Relaxed surfaces of V4O9 (Pbcn)

Miller indices refer to the conventional cell with roughly a = 8.7 Å, b = 10.2 Å, c = 8.1 Å. A slab's termination, or an adsorbate's site, needn't be the most stable one. Unless it was free, the lattice is the bulk crystal's, which may come from another functional.

A (110) slab with OH added as an adsorbate (1 H, 73 O and 32 V atoms, net moment 15 μB), relaxed in r2SCAN+U with the first 30 atoms held:
106
Lattice="8.1408 0 0 0 13.211 0 0 0 25.9525" pbc="T T F"
O 1.15 6.475 5.386
O 2.923 13.075 5.377
O 6.218 6.349 5.985
O 5.987 12.953 5.983
O 4.146 4.609 6.116
O 8.064 11.217 6.118
O 8.078 1.483 6.254
O 7.916 4.353 6.317
O 4.13 8.089 6.255
O 4.29 10.954 6.317
V 8.088 6.367 6.401
V 4.118 12.966 6.399
V 4.614 6.36 6.478
V 7.591 12.969 6.478
O 4.398 1.754 6.612
O 7.801 8.363 6.61
V 0.313 2.997 7.092
V 3.794 3.216 7.117
V 3.75 9.599 7.094
V 0.269 9.823 7.118
O 2.05 3.062 7.151
O 2.013 9.663 7.152
O 3.94 6.248 8.232
O 0.12 12.855 8.233
O 0.422 6.162 8.278
O 3.635 12.763 8.276
O 7.935 3.083 8.694
O 4.3 3.476 8.698
O 4.268 9.687 8.696
O 7.901 10.081 8.698
O 6.019 0.014 9.615
O 6.17 6.602 9.64
V 4.448 6.409 9.836
V 7.906 6.429 9.796
V 4.291 13.042 9.789
V 7.74 13.026 9.836
O 3.768 1.278 10.418
O 0.285 7.889 10.392
O 0.233 1.171 10.527
O 1.958 3.248 10.481
O 3.788 7.769 10.489
V 3.664 9.722 10.533
O 2.074 9.867 10.471
V 0.369 3.122 10.56
V 4.448 3.1 10.588
V 7.749 9.722 10.571
O 6.036 2.94 10.714
O 6.165 9.536 10.685
O 4.109 5.044 10.899
O -0.001 5.081 10.912
O 4.052 11.689 10.894
O 8.044 11.673 10.906
O 4.094 9.713 12.499
O 0.018 3.125 12.594
O 3.981 3.105 12.595
O 0.058 9.743 12.565
O 2.061 5.22 12.837
O 1.884 11.872 12.811
O 6.149 4.966 12.89
V 3.66 5.072 12.863
V 7.739 5.079 12.916
O 6.101 11.589 12.884
V 0.299 11.706 12.919
V 4.501 11.66 12.851
O 4.308 6.921 13.028
O 7.92 7.022 12.953
O 4.3 0.4 13.107
O 7.851 0.368 13.125
V 0.389 8.395 13.63
V 0.247 1.804 13.743
V 3.844 8.387 13.655
V 3.7 1.796 13.761
O 2.115 8.254 13.867
O 1.971 1.618 13.952
O 3.902 11.408 14.618
O 4.012 4.77 14.689
O 8.13 5.116 14.826
O 0.038 11.375 14.799
O 4.528 8.617 15.168
O 7.976 8.561 15.223
O 7.736 2.06 15.28
O 4.223 2.021 15.359
V 4.245 11.742 16.235
V 4.271 5.013 16.32
V 7.723 11.641 16.39
O 5.985 11.908 16.431
V 7.737 5.162 16.46
O 6.012 4.961 16.628
O 3.513 0.011 16.707
O 3.638 6.489 16.742
O 0.276 13.077 16.897
V 0.434 8.451 16.989
V 3.922 8.453 17.022
V 0.086 1.842 17.135
O 3.703 10.439 17.105
V 3.498 1.819 17.191
O 3.559 3.684 17.153
O 0.31 3.84 17.179
O 8.089 6.719 17.22
O 8.067 10.209 17.334
O 2.042 8.466 17.456
O 1.915 1.781 17.694
O 5.087 8.336 18.077
O 7.027 1.782 18.187
H 5.496 1.701 18.485
O 4.491 1.645 18.567

A (110) slab with O added as an adsorbate (73 O and 32 V atoms, net moment 16 μB), relaxed in r2SCAN+U with the first 30 atoms held:
105
Lattice="8.1408 0 0 0 13.211 0 0 0 25.9525" pbc="T T F"
O 1.15 6.475 5.386
O 2.923 13.075 5.377
O 6.218 6.349 5.985
O 5.987 12.953 5.983
O 4.146 4.609 6.116
O 8.064 11.217 6.118
O 8.078 1.483 6.254
O 7.916 4.353 6.317
O 4.13 8.089 6.255
O 4.29 10.954 6.317
V 8.088 6.367 6.401
V 4.118 12.966 6.399
V 4.614 6.36 6.478
V 7.591 12.969 6.478
O 4.398 1.754 6.612
O 7.801 8.363 6.61
V 0.313 2.997 7.092
V 3.794 3.216 7.117
V 3.75 9.599 7.094
V 0.269 9.823 7.118
O 2.05 3.062 7.151
O 2.013 9.663 7.152
O 3.94 6.248 8.232
O 0.12 12.855 8.233
O 0.422 6.162 8.278
O 3.635 12.763 8.276
O 7.935 3.083 8.694
O 4.3 3.476 8.698
O 4.268 9.687 8.696
O 7.901 10.081 8.698
O 6.022 0.037 9.604
O 6.174 6.625 9.629
V 4.453 6.427 9.834
V 7.906 6.431 9.795
V 4.296 13.048 9.787
V 7.738 13.025 9.836
O 3.766 1.289 10.4
O 0.294 7.888 10.39
O 0.246 1.165 10.524
O 1.961 3.262 10.475
O 3.791 7.78 10.503
V 3.669 9.738 10.537
O 2.081 9.886 10.455
V 0.373 3.119 10.557
V 4.453 3.111 10.575
V 7.742 9.715 10.573
O 6.039 2.939 10.708
O 6.159 9.526 10.7
O 4.139 5.063 10.901
O 8.125 5.077 10.912
O 4.085 11.696 10.898
O 8.018 11.666 10.91
O 4.048 9.731 12.52
O 0.012 3.109 12.575
O 3.973 3.132 12.564
O 0.082 9.722 12.559
O 1.943 11.873 12.735
O 2.089 5.249 12.802
O 6.153 4.954 12.943
V 3.681 5.089 12.867
V 7.745 5.059 12.912
V 0.365 11.678 12.899
V 4.463 11.687 12.891
O 4.32 0.434 13.014
O 7.943 7.007 12.955
O 6.055 11.548 12.975
O 7.856 0.307 13.117
O 4.346 6.927 13.075
V 0.4 8.377 13.646
V 0.233 1.766 13.715
V 3.687 1.803 13.686
V 3.848 8.402 13.664
O 1.967 1.591 13.901
O 2.123 8.226 13.902
O 3.941 4.717 14.72
O 3.829 11.633 14.692
O 0.082 5.075 14.801
O 0.234 11.273 14.77
O 4.555 8.725 15.148
O 7.716 2.022 15.233
O 7.987 8.499 15.244
O 4.201 2.019 15.292
V 4.339 5.058 16.301
V 7.827 11.502 16.343
O 6.083 11.557 16.287
V 4.341 11.715 16.302
V 7.811 5.124 16.431
O 6.047 4.963 16.544
O 3.764 6.565 16.618
O 0.221 12.985 16.855
V 3.487 1.748 17.045
V 0.537 8.39 16.994
V 3.997 8.496 17.011
V 0.074 1.759 17.122
O 3.674 10.43 17.117
O 3.974 13.193 17.099
O 0.312 3.793 17.163
O 0.044 6.645 17.223
O 3.459 3.874 17.404
O 0.076 10.123 17.363
O 2.14 8.37 17.492
O 1.899 1.663 17.604
O 5.184 8.369 18.041
O 4.37 2.948 18.06
O 7.072 1.71 18.199

A (110) slab with O2H added as an adsorbate (1 H, 74 O and 32 V atoms, net moment 15 μB), relaxed in r2SCAN+U with the first 30 atoms held:
107
Lattice="8.1408 0 0 0 13.211 0 0 0 25.9525" pbc="T T F"
O 1.15 6.475 5.386
O 2.923 13.075 5.377
O 6.218 6.349 5.985
O 5.987 12.953 5.983
O 4.146 4.609 6.116
O 8.064 11.217 6.118
O 8.078 1.483 6.254
O 7.916 4.353 6.317
O 4.13 8.089 6.255
O 4.29 10.954 6.317
V 8.088 6.367 6.401
V 4.118 12.966 6.399
V 4.614 6.36 6.478
V 7.591 12.969 6.478
O 4.398 1.754 6.612
O 7.801 8.363 6.61
V 0.313 2.997 7.092
V 3.794 3.216 7.117
V 3.75 9.599 7.094
V 0.269 9.823 7.118
O 2.05 3.062 7.151
O 2.013 9.663 7.152
O 3.94 6.248 8.232
O 0.12 12.855 8.233
O 0.422 6.162 8.278
O 3.635 12.763 8.276
O 7.935 3.083 8.694
O 4.3 3.476 8.698
O 4.268 9.687 8.696
O 7.901 10.081 8.698
O 6.022 0.027 9.616
O 6.174 6.636 9.618
V 4.456 6.424 9.833
V 7.903 6.434 9.794
V 4.293 13.047 9.789
V 7.741 13.03 9.836
O 3.762 1.282 10.41
O 0.292 7.89 10.395
O 0.249 1.172 10.516
O 1.963 3.27 10.465
O 3.79 7.776 10.499
V 3.673 9.732 10.539
O 2.084 9.877 10.466
V 0.376 3.124 10.554
V 4.448 3.104 10.587
V 7.746 9.72 10.57
O 6.033 2.927 10.721
O 6.161 9.538 10.693
O 4.148 5.056 10.897
O 8.107 5.077 10.906
O 4.068 11.697 10.9
O 8.044 11.671 10.906
O 4.077 9.724 12.52
O 0.036 3.113 12.578
O 3.958 3.129 12.585
O 0.07 9.739 12.555
O 2.05 5.27 12.744
V 3.64 5.085 12.848
O 1.947 11.853 12.781
V 7.758 5.067 12.916
O 6.063 11.595 12.927
V 0.359 11.692 12.894
V 4.468 11.687 12.88
O 6.171 4.93 12.973
O 4.347 6.913 13.042
O 7.884 7.023 12.955
O 7.893 0.336 13.101
O 4.276 0.429 13.079
V 0.389 8.383 13.622
V 3.844 8.378 13.646
V 0.242 1.788 13.732
V 3.689 1.819 13.76
O 2.114 8.204 13.824
O 1.961 1.638 14.001
O 3.845 4.756 14.696
O 3.886 11.538 14.691
O 0.135 5.107 14.798
O 0.121 11.324 14.76
O 7.665 2.03 15.237
O 8.014 8.547 15.229
O 4.505 8.651 15.163
O 4.25 2.025 15.338
V 4.276 5.047 16.284
V 7.805 11.607 16.349
V 4.325 11.775 16.295
O 6.03 5.104 16.387
V 7.769 5.182 16.4
O 6.067 11.871 16.38
O 3.654 6.516 16.744
O 0.353 13.047 16.832
O 3.706 0.077 16.899
V 0.491 8.435 16.991
V 3.973 8.467 17.032
V 0.076 1.812 17.091
O 3.801 10.454 17.143
V 3.543 1.862 17.202
O 3.736 3.705 17.231
O 0.181 3.821 17.168
O 0.015 6.705 17.22
O 8.132 10.199 17.326
O 1.908 1.853 17.5
O 2.094 8.486 17.467
O 5.163 8.321 18.055
O 7.136 1.649 18.245
O 4.354 1.75 18.773
H 5.903 0.839 19.101
O 4.958 0.616 19.3

A (110) slab with O2H added as an adsorbate (1 H, 74 O and 32 V atoms, net moment 15 μB), relaxed in r2SCAN+U with the first 30 atoms held:
107
Lattice="8.1408 0 0 0 13.211 0 0 0 25.9525" pbc="T T F"
O 1.15 6.475 5.386
O 2.923 13.075 5.377
O 6.218 6.349 5.985
O 5.987 12.953 5.983
O 4.146 4.609 6.116
O 8.064 11.217 6.118
O 8.078 1.483 6.254
O 7.916 4.353 6.317
O 4.13 8.089 6.255
O 4.29 10.954 6.317
V 8.088 6.367 6.401
V 4.118 12.966 6.399
V 4.614 6.36 6.478
V 7.591 12.969 6.478
O 4.398 1.754 6.612
O 7.801 8.363 6.61
V 0.313 2.997 7.092
V 3.794 3.216 7.117
V 3.75 9.599 7.094
V 0.269 9.823 7.118
O 2.05 3.062 7.151
O 2.013 9.663 7.152
O 3.94 6.248 8.232
O 0.12 12.855 8.233
O 0.422 6.162 8.278
O 3.635 12.763 8.276
O 7.935 3.083 8.694
O 4.3 3.476 8.698
O 4.268 9.687 8.696
O 7.901 10.081 8.698
O 6.019 0.041 9.611
O 6.17 6.642 9.615
V 4.454 6.415 9.836
V 7.9 6.446 9.789
V 4.292 13.043 9.789
V 7.737 13.044 9.832
O 3.757 1.278 10.408
O 0.293 7.903 10.386
O 0.251 1.182 10.514
O 1.966 3.28 10.456
O 3.789 7.766 10.506
V 3.678 9.722 10.541
O 2.089 9.876 10.475
V 0.38 3.134 10.552
V 4.451 3.098 10.592
V 7.744 9.733 10.568
O 6.037 2.924 10.721
O 6.161 9.541 10.693
O 4.16 5.05 10.909
O 8.103 5.089 10.9
O 4.077 11.684 10.897
O 8.031 11.686 10.904
O 4.091 9.699 12.524
O 0.054 3.141 12.572
O 3.965 3.116 12.587
O 0.068 9.771 12.556
O 2.049 5.269 12.722
O 1.922 11.874 12.771
V 3.631 5.055 12.863
V 7.773 5.102 12.906
O 7.857 7.063 12.931
O 6.068 11.601 12.938
V 0.337 11.733 12.894
V 4.47 11.666 12.871
O 6.19 4.933 13.007
O 4.225 0.393 13.055
O 7.88 0.381 13.107
O 4.331 6.882 13.066
V 0.38 8.411 13.608
V 0.234 1.831 13.74
V 3.837 8.356 13.656
V 3.685 1.792 13.763
O 2.102 8.208 13.819
O 1.942 1.668 14.037
O 3.761 4.69 14.731
O 3.848 11.471 14.663
O 0.214 5.211 14.767
O 0.117 11.414 14.782
O 7.599 2.114 15.219
O 4.485 8.586 15.185
O 7.996 8.611 15.211
O 4.302 1.942 15.305
O 6.033 5.262 16.196
V 4.309 4.997 16.281
V 7.772 5.317 16.339
V 4.278 11.737 16.266
V 7.765 11.697 16.356
O 6.02 11.888 16.351
O 3.626 6.418 16.811
O 3.6 0.008 16.883
O 0.246 13.162 16.851
V 0.481 8.539 16.971
V 0.045 1.949 17.06
O 0.128 3.954 17.14
V 3.943 8.401 17.052
O 3.804 10.405 17.123
V 3.547 1.802 17.244
O 1.924 2.019 17.168
O 8.113 6.81 17.208
O 4.073 3.576 17.277
O 8.132 10.281 17.332
O 2.079 8.488 17.485
O 5.111 8.271 18.103
O 7.295 1.874 18.367
O 4.945 1.274 18.74
O 3.59 1.638 19.04
H 5.494 2.039 19.012

A (110) slab with O2H added as an adsorbate (1 H, 74 O and 32 V atoms, net moment 15 μB), relaxed in r2SCAN+U with the first 30 atoms held:
107
Lattice="8.1408 0 0 0 13.211 0 0 0 25.9525" pbc="T T F"
O 1.15 6.475 5.386
O 2.923 13.075 5.377
O 6.218 6.349 5.985
O 5.987 12.953 5.983
O 4.146 4.609 6.116
O 8.064 11.217 6.118
O 8.078 1.483 6.254
O 7.916 4.353 6.317
O 4.13 8.089 6.255
O 4.29 10.954 6.317
V 8.088 6.367 6.401
V 4.118 12.966 6.399
V 4.614 6.36 6.478
V 7.591 12.969 6.478
O 4.398 1.754 6.612
O 7.801 8.363 6.61
V 0.313 2.997 7.092
V 3.794 3.216 7.117
V 3.75 9.599 7.094
V 0.269 9.823 7.118
O 2.05 3.062 7.151
O 2.013 9.663 7.152
O 3.94 6.248 8.232
O 0.12 12.855 8.233
O 0.422 6.162 8.278
O 3.635 12.763 8.276
O 7.935 3.083 8.694
O 4.3 3.476 8.698
O 4.268 9.687 8.696
O 7.901 10.081 8.698
O 6.014 0.041 9.605
O 6.166 6.64 9.622
V 4.45 6.405 9.838
V 7.899 6.452 9.788
V 4.29 13.04 9.789
V 7.734 13.049 9.832
O 3.757 1.274 10.411
O 0.294 7.909 10.379
O 0.241 1.186 10.525
O 1.96 3.274 10.467
O 3.776 7.756 10.497
V 3.667 9.711 10.534
O 2.078 9.876 10.48
V 0.373 3.139 10.557
V 4.457 3.093 10.59
V 7.751 9.741 10.57
O 6.045 2.927 10.717
O 6.169 9.54 10.688
O 4.151 5.037 10.909
O 8.112 5.099 10.903
O 4.072 11.674 10.891
O 8.018 11.698 10.906
O 4.112 9.677 12.497
O 3.986 3.082 12.592
O 0.046 3.163 12.586
O 0.058 9.787 12.566
O 2.072 5.234 12.766
V 4.492 11.629 12.847
O 1.856 11.906 12.786
V 3.657 5.033 12.878
V 7.74 5.123 12.9
O 7.842 7.077 12.904
O 6.094 11.6 12.926
V 0.274 11.764 12.92
O 6.156 4.941 12.973
O 4.316 6.877 13.049
O 4.208 0.348 13.064
O 7.839 0.428 13.141
V 3.833 8.345 13.648
V 0.373 8.419 13.594
V 3.692 1.76 13.759
V 0.239 1.866 13.76
O 2.096 8.211 13.795
O 1.95 1.675 14.028
O 3.829 11.326 14.588
O 3.844 4.678 14.74
O 0.137 5.268 14.759
O 0.06 11.496 14.826
O 4.471 8.534 15.188
O 7.989 8.639 15.192
O 4.306 1.898 15.31
O 7.663 2.182 15.266
V 4.179 11.68 16.199
V 4.312 4.928 16.327
O 5.92 11.901 16.341
O 6.059 5.081 16.366
V 7.787 5.318 16.366
V 7.667 11.75 16.388
O 3.349 13.124 16.662
O 3.644 6.363 16.846
O 0.083 0.021 16.927
V 0.428 8.584 16.964
V 0.083 2.034 17.106
O 0.356 4.01 17.112
V 3.899 8.361 17.05
O 3.717 10.366 17.088
V 3.535 1.692 17.192
O 8.044 6.844 17.186
O 3.957 3.497 17.261
O 8.057 10.308 17.337
O 1.911 1.917 17.415
O 2.026 8.459 17.465
O 5.05 8.281 18.121
O 5.153 0.858 18.237
O 7.255 2.091 18.382
H 5.919 1.494 18.47
O 3.986 1.352 18.888

A (110) slab with O2H added as an adsorbate (1 H, 74 O and 32 V atoms, net moment 15 μB), relaxed in r2SCAN+U with the first 30 atoms held:
107
Lattice="8.1408 0 0 0 13.211 0 0 0 25.9525" pbc="T T F"
O 1.15 6.475 5.386
O 2.923 13.075 5.377
O 6.218 6.349 5.985
O 5.987 12.953 5.983
O 4.146 4.609 6.116
O 8.064 11.217 6.118
O 8.078 1.483 6.254
O 7.916 4.353 6.317
O 4.13 8.089 6.255
O 4.29 10.954 6.317
V 8.088 6.367 6.401
V 4.118 12.966 6.399
V 4.614 6.36 6.478
V 7.591 12.969 6.478
O 4.398 1.754 6.612
O 7.801 8.363 6.61
V 0.313 2.997 7.092
V 3.794 3.216 7.117
V 3.75 9.599 7.094
V 0.269 9.823 7.118
O 2.05 3.062 7.151
O 2.013 9.663 7.152
O 3.94 6.248 8.232
O 0.12 12.855 8.233
O 0.422 6.162 8.278
O 3.635 12.763 8.276
O 7.935 3.083 8.694
O 4.3 3.476 8.698
O 4.268 9.687 8.696
O 7.901 10.081 8.698
O 6.021 0.033 9.614
O 6.172 6.635 9.619
V 4.454 6.419 9.834
V 7.902 6.438 9.792
V 4.293 13.045 9.789
V 7.74 13.035 9.834
O 3.761 1.278 10.414
O 0.292 7.894 10.392
O 0.252 1.176 10.513
O 1.967 3.273 10.461
O 3.791 7.772 10.501
V 3.675 9.728 10.54
O 2.086 9.877 10.468
V 0.38 3.129 10.55
V 4.447 3.103 10.589
V 7.745 9.724 10.569
O 6.032 2.927 10.72
O 6.161 9.538 10.694
O 4.148 5.053 10.902
O 8.109 5.082 10.904
O 4.073 11.692 10.899
O 8.04 11.676 10.903
O 4.079 9.716 12.521
O 0.039 3.122 12.569
O 3.961 3.121 12.589
O 0.075 9.748 12.554
O 2.044 5.262 12.744
O 1.941 11.867 12.772
V 3.633 5.076 12.856
V 7.762 5.079 12.915
O 6.067 11.589 12.929
V 0.355 11.704 12.89
V 4.471 11.675 12.878
O 6.176 4.935 12.979
O 7.887 7.035 12.951
O 7.879 0.347 13.091
O 4.275 0.418 13.088
O 4.331 6.905 13.053
V 0.388 8.395 13.624
V 0.241 1.796 13.716
V 3.842 8.374 13.656
V 3.687 1.81 13.761
O 2.111 8.217 13.846
O 1.957 1.633 13.986
O 3.823 4.737 14.708
O 3.873 11.497 14.679
O 0.146 5.134 14.794
O 0.128 11.353 14.764
O 7.657 2.06 15.217
O 4.51 8.629 15.172
O 7.995 8.57 15.224
O 4.236 2.012 15.343
V 4.273 5.039 16.291
V 7.794 11.637 16.346
V 4.313 11.761 16.281
O 6.024 5.164 16.35
V 7.763 5.221 16.39
O 6.055 11.892 16.357
O 3.624 6.493 16.761
O 0.324 13.082 16.838
O 3.662 0.055 16.866
V 3.962 8.449 17.039
V 0.481 8.468 16.985
V 0.042 1.854 17.065
O 3.811 10.44 17.14
V 3.534 1.843 17.202
O 0.157 3.856 17.166
O 0.008 6.737 17.217
O 3.81 3.679 17.257
O 8.121 10.227 17.326
O 1.896 1.897 17.44
O 2.085 8.501 17.467
O 5.142 8.296 18.072
O 7.053 1.697 18.175
O 4.253 1.628 18.806
H 5.887 0.809 18.997
O 4.969 0.518 19.232

A (110) slab (72 O and 32 V atoms, net moment 16 μB), relaxed in r2SCAN+U with the first 30 atoms held:
104
Lattice="8.1408 0 0 0 13.211 0 0 0 25.9525" pbc="T T F"
O 1.15 6.475 5.386
O 2.923 13.075 5.377
O 6.218 6.349 5.985
O 5.987 12.953 5.983
O 4.146 4.609 6.116
O 8.064 11.217 6.118
O 8.078 1.483 6.254
O 7.916 4.353 6.317
O 4.13 8.089 6.255
O 4.29 10.954 6.317
V 8.088 6.367 6.401
V 4.118 12.966 6.399
V 4.614 6.36 6.478
V 7.591 12.969 6.478
O 4.398 1.754 6.612
O 7.801 8.363 6.61
V 0.313 2.997 7.092
V 3.794 3.216 7.117
V 3.75 9.599 7.094
V 0.269 9.823 7.118
O 2.05 3.062 7.151
O 2.013 9.663 7.152
O 3.94 6.248 8.232
O 0.12 12.855 8.233
O 0.422 6.162 8.278
O 3.635 12.763 8.276
O 7.935 3.083 8.694
O 4.3 3.476 8.698
O 4.268 9.687 8.696
O 7.901 10.081 8.698
O 6.023 0.04 9.61
O 6.175 6.648 9.613
V 4.457 6.427 9.835
V 7.902 6.44 9.792
V 4.295 13.044 9.789
V 7.74 13.033 9.835
O 3.759 1.288 10.386
O 0.299 7.894 10.39
O 0.262 1.173 10.51
V 0.382 3.13 10.545
O 1.968 3.283 10.458
O 3.793 7.777 10.51
V 3.677 9.734 10.546
O 2.091 9.888 10.458
V 4.456 3.114 10.571
V 7.743 9.72 10.571
O 6.039 2.927 10.708
O 6.16 9.533 10.709
O 4.17 5.065 10.907
O 8.105 5.083 10.907
O 4.093 11.688 10.906
O 8.03 11.671 10.907
O 0.025 3.113 12.55
O 3.96 3.131 12.551
O 0.098 9.737 12.551
O 4.033 9.719 12.551
O 2.09 5.269 12.748
O 1.969 11.874 12.749
O 4.33 0.419 12.944
V 3.673 5.082 12.886
V 7.748 5.067 12.911
O 7.866 7.024 12.946
V 0.385 11.688 12.886
V 4.45 11.673 12.911
O 6.162 4.914 13
O 6.037 11.521 12.998
O 7.833 0.303 13.069
O 4.367 6.908 13.07
V 3.672 1.769 13.623
V 0.386 8.375 13.623
V 0.227 1.759 13.667
V 3.831 8.363 13.667
O 2.103 8.156 13.849
O 1.954 1.554 13.854
O 3.828 4.72 14.76
O 0.2 5.116 14.761
O 0.228 11.324 14.759
O 3.862 11.722 14.761
O 4.199 1.946 15.224
O 7.704 2.04 15.179
O 4.492 8.644 15.18
O 8.003 8.552 15.224
V 4.34 4.978 16.339
O 6.085 5.126 16.301
V 7.86 11.584 16.339
O 6.116 11.733 16.306
V 7.821 5.2 16.363
V 4.378 11.806 16.364
O 3.742 6.441 16.845
O 0.321 13.047 16.842
V 3.518 1.835 16.977
V 0.54 8.44 16.977
V 0.044 1.834 17.055
O 0.223 3.846 17.139
V 4.015 8.439 17.057
O 3.834 10.452 17.14
O 4.003 0.107 17.201
O 0.053 6.712 17.201
O 3.988 3.584 17.341
O 0.072 10.191 17.341
O 1.914 1.843 17.471
O 2.144 8.448 17.47
O 6.987 1.728 18.075
O 5.214 8.337 18.076
